Relaxed structures: P4/mmm CoPt(100) on P63/mmc BN(0001)

6 cells of CoPt(100) on 11 of BN(0001), with [02-1] along [5-4-10]; the film is strained by +2.5% and −2.2% in the plane and −0.2% along its normal. The learned potential PET-MAD placed the film on the substrate, for up to three pairs of terminations. DFT then relaxed up to 6 Å on each side of the interface, with the rest of the substrate held and the rest of the film rigid, and the same atoms of each slab alone.

The strained slab of P4/mmm CoPt(100) alone (30 Co and 30 Pt atoms), relaxed in r2SCAN+rVV10:
60
Lattice="-1.2511 6.5011 0 -8.758 -2.1671 0 0 0 25.6" pbc="T T F"
Co -4.778 0.897 6.985
Co -0.399 1.981 6.985
Co -8.114 2.342 6.985
Co -3.735 3.426 6.985
Co -7.071 4.87 6.985
Co -2.692 5.954 6.985
Pt -6.971 0.34 8.055
Pt -2.592 1.424 8.055
Pt -5.928 2.869 8.055
Pt -1.549 3.952 8.055
Pt -9.265 4.313 8.055
Pt -4.886 5.397 8.055
Co -4.779 0.891 9.471
Co -0.4 1.975 9.471
Co -8.115 2.336 9.471
Co -3.736 3.42 9.471
Co -7.073 4.864 9.471
Co -2.694 5.948 9.471
Pt -6.966 0.352 10.795
Pt -2.587 1.435 10.795
Pt -5.923 2.88 10.795
Pt -1.544 3.963 10.795
Pt -9.259 4.324 10.795
Pt -4.88 5.408 10.795
Co -4.775 0.897 12.133
Co -0.396 1.98 12.133
Co -8.111 2.342 12.133
Co -3.732 3.425 12.133
Co -7.069 4.87 12.133
Co -2.69 5.953 12.133
Pt -6.965 0.355 13.467
Pt -2.586 1.439 13.467
Pt -5.922 2.883 13.467
Pt -1.543 3.967 13.467
Pt -9.258 4.328 13.467
Pt -4.879 5.412 13.467
Co -4.775 0.897 14.8
Co -0.396 1.98 14.8
Co -8.111 2.342 14.8
Co -3.732 3.425 14.8
Co -7.069 4.87 14.8
Co -2.69 5.953 14.8
Pt -6.965 0.355 16.134
Pt -2.586 1.439 16.134
Pt -5.922 2.883 16.134
Pt -1.543 3.967 16.134
Pt -9.258 4.328 16.134
Pt -4.879 5.412 16.134
Co -4.775 0.897 17.468
Co -0.396 1.98 17.468
Co -8.111 2.342 17.468
Co -3.732 3.425 17.468
Co -7.069 4.87 17.468
Co -2.69 5.953 17.468
Pt -6.965 0.355 18.801
Pt -2.586 1.439 18.801
Pt -5.922 2.883 18.801
Pt -1.543 3.967 18.801
Pt -9.258 4.328 18.801
Pt -4.879 5.412 18.801

The strained slab of P4/mmm CoPt(100) alone (30 Co and 30 Pt atoms), relaxed in r2SCAN+rVV10:
60
Lattice="-1.2511 6.5011 0 -8.758 -2.1671 0 0 0 25.6" pbc="T T F"
Pt -8.386 -1.105 6.83
Pt -4.007 -0.022 6.83
Pt -7.343 1.423 6.83
Pt -2.964 2.507 6.83
Pt -6.301 3.951 6.83
Pt -1.922 5.035 6.83
Co -6.196 -0.564 8.106
Co -1.817 0.52 8.106
Co -5.153 1.965 8.106
Co -0.774 3.048 8.106
Co -8.49 3.409 8.106
Co -4.111 4.493 8.106
Pt -8.384 -1.105 9.472
Pt -4.006 -0.022 9.472
Pt -7.342 1.423 9.472
Pt -2.963 2.506 9.472
Pt -6.299 3.951 9.472
Pt -1.92 5.035 9.472
Co -6.195 -0.562 10.832
Co -1.816 0.521 10.832
Co -5.153 1.966 10.832
Co -0.774 3.05 10.832
Co -8.489 3.411 10.832
Co -4.11 4.494 10.832
Pt -8.385 -1.104 12.133
Pt -4.006 -0.02 12.133
Pt -7.342 1.424 12.133
Pt -2.963 2.508 12.133
Pt -6.3 3.952 12.133
Pt -1.921 5.036 12.133
Co -6.196 -0.562 13.467
Co -1.817 0.521 13.467
Co -5.153 1.966 13.467
Co -0.774 3.05 13.467
Co -8.489 3.411 13.467
Co -4.11 4.494 13.467
Pt -8.385 -1.104 14.8
Pt -4.006 -0.02 14.8
Pt -7.342 1.424 14.8
Pt -2.963 2.508 14.8
Pt -6.3 3.952 14.8
Pt -1.921 5.036 14.8
Co -6.196 -0.562 16.134
Co -1.817 0.521 16.134
Co -5.153 1.966 16.134
Co -0.774 3.05 16.134
Co -8.489 3.411 16.134
Co -4.11 4.494 16.134
Pt -8.385 -1.104 17.468
Pt -4.006 -0.02 17.468
Pt -7.342 1.424 17.468
Pt -2.963 2.508 17.468
Pt -6.3 3.952 17.468
Pt -1.921 5.036 17.468
Co -6.196 -0.562 18.801
Co -1.817 0.521 18.801
Co -5.153 1.966 18.801
Co -0.774 3.05 18.801
Co -8.489 3.411 18.801
Co -4.11 4.494 18.801
